Relaxed surfaces of BeP2Sn (P-3m1)

Miller indices refer to the conventional cell with roughly a = 3.8 Å, c = 13.2 Å. A slab's termination, or an adsorbate's site, needn't be the most stable one. Unless it was free, the lattice is the bulk crystal's, which may come from another functional.

A (0001) slab (2 Be, 4 P and 2 Sn atoms), relaxed in r2SCAN+rVV10 with the first 4 atoms held:
8
Lattice="3.7665 0 0 -1.8833 3.2619 0 0 0 24.3736" pbc="T T F"
Sn 0 2.175 5.897
P 1.883 1.087 7.256
P 1.883 1.087 9.482
Be 0 2.175 9.763
Be 1.883 1.087 12.111
P 0 2.175 12.392
P 0 2.175 14.617
Sn 1.883 1.087 15.977
